Relaxed structures: I4/mmm In(101) on Pm-3m YAg(111)

7 cells of In(101) on 3 of YAg(111), with [12-1] along [1-21]; the film is strained by +1.1% and +0.4% in the plane and −1.1% along its normal. The learned potential PET-MAD placed the film on the substrate, for up to three pairs of terminations. DFT then relaxed up to 6 Å on each side of the interface, with the rest of the substrate held and the rest of the film rigid, and the same atoms of each slab alone.

The interface (Ag18In35Y18), relaxed in r2SCAN+rVV10:
71
Lattice="0 8.8427 0 -7.658 -4.4213 0 0 0 38.4" pbc="T T F"
Ag -7.657 -1.467 7.353
Ag -2.552 -1.467 7.353
Ag -5.105 2.954 7.353
Y -5.106 -2.946 8.071
Y -2.553 1.476 8.071
Y -0.001 5.897 8.071
Ag -5.109 0 9.113
Ag -0.003 0 9.113
Ag -2.556 4.421 9.113
Y -2.555 -1.473 10.198
Y -5.108 2.949 10.198
Y -0.003 2.949 10.198
Ag -5.11 -2.946 11.139
Ag -2.557 1.476 11.139
Ag -0.004 5.897 11.139
Y -5.105 0 12.233
Y 0 0 12.233
Y -2.553 4.421 12.233
Ag -2.553 -1.474 13.275
Ag -5.105 2.948 13.275
Ag 0 2.948 13.275
Y -2.564 1.463 14.273
Y -5.1 5.895 14.286
Y -0.001 5.916 14.273
Ag -2.532 4.409 15.435
Ag -5.1 -0.005 15.482
Ag -7.639 4.427 15.486
Y -0.003 2.956 16.273
Y -5.093 2.951 16.355
Y -2.547 7.369 16.358
Ag -0.011 5.852 17.247
Ag -5.184 -2.899 17.275
Ag -2.509 1.526 17.251
Y -4.995 0.058 18.605
Y -2.655 4.504 18.57
Y -0.014 8.743 18.624
In -7.645 -1.464 19.469
In -5.079 2.964 19.926
In -2.553 7.354 20.004
In -5.25 -2.862 20.343
In -7.652 1.331 20.265
In -2.408 1.566 20.293
In -4.801 0.208 21.91
In -2.78 4.528 21.891
In -0.065 8.441 21.95
In -6.002 -2.402 23.224
In -7.655 0.429 23.19
In -1.693 1.882 23.239
In -2.644 -1.486 23.326
In -5.179 2.967 23.29
In -4.436 -0.893 25.777
In -1.154 -0.261 25.777
In -6.624 1.634 25.777
In -3.342 2.265 25.777
In -0.06 2.897 25.777
In -5.53 4.792 25.777
In -2.248 5.423 25.777
In -7.369 -3.444 28.372
In -6.275 -0.286 28.372
In -2.993 0.346 28.372
In -5.181 2.873 28.372
In -1.899 3.504 28.372
In -4.087 6.031 28.372
In -0.805 6.662 28.372
In -5.925 -2.19 31.059
In -4.831 0.968 31.059
In -1.549 1.6 31.059
In -7.019 3.495 31.059
In -3.737 4.127 31.059
In -0.455 4.758 31.059
In -2.643 7.285 31.059

The strained slab of I4/mmm In(101) alone (In35), relaxed in r2SCAN+rVV10:
35
Lattice="0 8.8427 0 -7.658 -4.4213 0 0 0 24" pbc="T T F"
In -7.089 -3.207 6.707
In -5.997 -0.048 6.708
In -2.714 0.581 6.706
In -4.901 3.109 6.707
In -1.621 3.739 6.707
In -3.809 6.267 6.707
In -0.526 6.897 6.705
In -5.767 -2.092 9.368
In -4.672 1.066 9.367
In -1.391 1.697 9.368
In -6.862 3.591 9.367
In -3.58 4.224 9.368
In -0.297 4.855 9.368
In -2.484 7.381 9.367
In -4.388 -0.878 11.988
In -1.106 -0.246 11.988
In -6.576 1.648 11.988
In -3.294 2.28 11.988
In -0.012 2.912 11.988
In -5.482 4.806 11.988
In -2.2 5.438 11.988
In -7.322 -3.429 14.583
In -6.228 -0.271 14.583
In -2.946 0.361 14.583
In -5.134 2.888 14.583
In -1.852 3.519 14.583
In -4.04 6.046 14.583
In -0.758 6.677 14.583
In -5.878 -2.175 17.27
In -4.784 0.983 17.27
In -1.502 1.615 17.27
In -6.972 3.51 17.27
In -3.69 4.141 17.27
In -0.408 4.773 17.27
In -2.596 7.299 17.27

The interface (Ag18In35Y18), relaxed in r2SCAN+rVV10:
71
Lattice="0 8.8427 0 -7.658 -4.4213 0 0 0 38.4" pbc="T T F"
Y -5.117 0.003 7.279
Y -0.011 0.003 7.279
Y -2.564 4.424 7.279
Ag -2.563 -1.472 8.308
Ag -5.116 2.95 8.308
Ag -0.011 2.95 8.308
Y -5.112 -2.948 9.262
Y -2.559 1.473 9.262
Y -0.006 5.894 9.262
Ag -5.112 0.002 10.249
Ag -0.006 0.002 10.249
Ag -2.559 4.423 10.249
Y -2.552 -1.474 11.343
Y -5.105 2.947 11.343
Y 0.001 2.947 11.343
Ag -5.105 -2.948 12.401
Ag -2.553 1.474 12.401
Ag 0 5.895 12.401
Y -5.105 0 13.444
Y 0 0 13.444
Y -2.553 4.421 13.444
Ag -5.075 2.939 14.562
Ag -7.623 -1.504 14.72
Ag -2.528 7.362 14.717
Y -7.644 1.463 15.494
Y -2.542 1.472 15.524
Y -5.087 5.872 15.498
Ag -5.133 -0.088 16.422
Ag -0.005 0.028 16.363
Ag -2.522 4.485 16.435
Y -5.046 2.871 17.664
Y -7.645 -1.48 17.892
Y -2.544 -1.442 17.864
Ag -7.629 1.456 18.559
Ag -5.05 5.851 18.558
Ag -2.552 1.485 18.746
In -7.58 4.253 19.17
In -5.059 0.032 19.305
In -2.529 4.343 19.321
In -5.091 3.045 20.815
In -6.67 -2.534 20.969
In -3.509 6.601 21.039
In -7.625 0.254 21.179
In -2.023 0.301 21.374
In -0.981 6.654 23.063
In -4.405 1.448 23.244
In -1.08 2.477 23.235
In -6.536 4.245 23.265
In -3.316 4.576 23.254
In -5.33 -1.408 23.35
In -7.201 -1.178 25.853
In -3.919 -0.546 25.853
In -0.637 0.085 25.853
In -6.107 1.98 25.853
In -2.825 2.612 25.853
In -5.013 5.138 25.853
In -1.731 5.77 25.853
In -6.852 -3.097 28.448
In -5.758 0.061 28.448
In -2.476 0.693 28.448
In -4.664 3.219 28.448
In -1.382 3.851 28.448
In -3.57 6.377 28.448
In -0.288 7.009 28.448
In -5.408 -1.843 31.135
In -2.126 -1.211 31.135
In -7.596 0.683 31.135
In -4.314 1.315 31.135
In -1.032 1.947 31.135
In -6.502 3.841 31.135
In -3.22 4.473 31.135
